Relaxed point defects in N10C17Be49 (F-43m)

Each is one defect in a periodic cell, named by the atoms that it adds and removes. Nearby atoms may have rearranged, and its site needn't be the most stable one. Unless it was free, the lattice is the bulk crystal's, which may come from another functional.

One N vacancy (Be49C17N9, net moment 1 μB), relaxed in r2SCAN:
75
Lattice="-6.3501 0 6.3501 0 -6.3501 6.3501 12.7001 12.7001 -12.7001" pbc="T T T"
N 11.648 11.644 -11.644
Be 12.547 10.584 -10.584
Be 10.599 12.577 -10.59
N 11.683 9.525 -9.525
N 9.546 11.737 -9.529
Be 10.287 10.332 -8.719
Be 8.773 8.589 -8.589
Be 12.547 8.466 -8.466
Be 8.47 12.559 -8.465
C 7.465 7.456 -7.456
N 11.648 7.406 -7.406
N 9.546 9.521 -7.314
Be 10.599 8.461 -6.473
Be 8.47 10.585 -6.491
Be 6.362 6.35 -6.35
Be 8.535 6.35 -6.35
Be 10.761 6.35 -6.35
Be 8.474 8.473 -6.373
Be 6.363 8.504 -6.348
Be 6.365 10.748 -6.346
C 5.304 7.407 -5.294
C 9.568 7.39 -5.31
C 7.383 9.564 -5.312
C 7.465 5.244 -5.244
Be 6.347 4.25 -4.25
Be 8.474 6.328 -4.227
Be 4.247 6.408 -4.244
Be 6.363 6.352 -4.197
Be 6.271 8.464 -4.236
Be 8.773 4.111 -4.111
N 3.196 7.314 -3.171
C 5.322 5.298 -3.14
C 7.383 7.388 -3.137
Be 4.203 2.122 -2.122
Be 6.347 2.1 -2.1
Be 6.412 4.247 -2.103
Be 4.243 4.257 -2.093
Be 2.124 6.373 -2.123
Be 4.249 6.473 -2.111
Be 6.365 6.354 -1.952
C 5.322 3.21 -1.052
N 7.42 5.272 -1.078
C 3.142 1.034 -1.034
C 3.218 5.31 -1.04
Be 1.97 0 0
Be 4.215 0 0
Be 0.015 1.952 -0.004
Be 0.013 4.197 -0.002
Be 2.124 4.227 0.023
Be 2.12 2.115 0.141
Be 4.247 2.106 0.058
Be 4.249 4.24 0.123
C 3.142 -1.034 1.034
N 3.196 3.179 0.964
N 1.07 1.078 1.078
C -1.028 3.14 1.052
Be 0.015 -0.004 1.952
Be 2.074 -2.079 2.079
Be 4.203 -2.122 2.122
Be 2.12 0.141 2.115
Be 0.062 2.103 2.103
Be 3.937 2.368 2.368
C 1.032 -1.038 3.137
C -1.028 1.052 3.14
C 3.167 -3.175 3.175
Be -0.079 -2.114 4.236
Be 2.106 -2.137 4.213
Be -2.103 -0.058 4.244
Be 0.013 -0.002 4.197
Be 2.074 -4.271 4.271
C 1.032 -3.213 5.312
C -1.046 -1.056 5.294
Be -2.103 -2.106 6.292
Be -2.107 -4.257 8.443
Be -4.244 -4.213 8.487
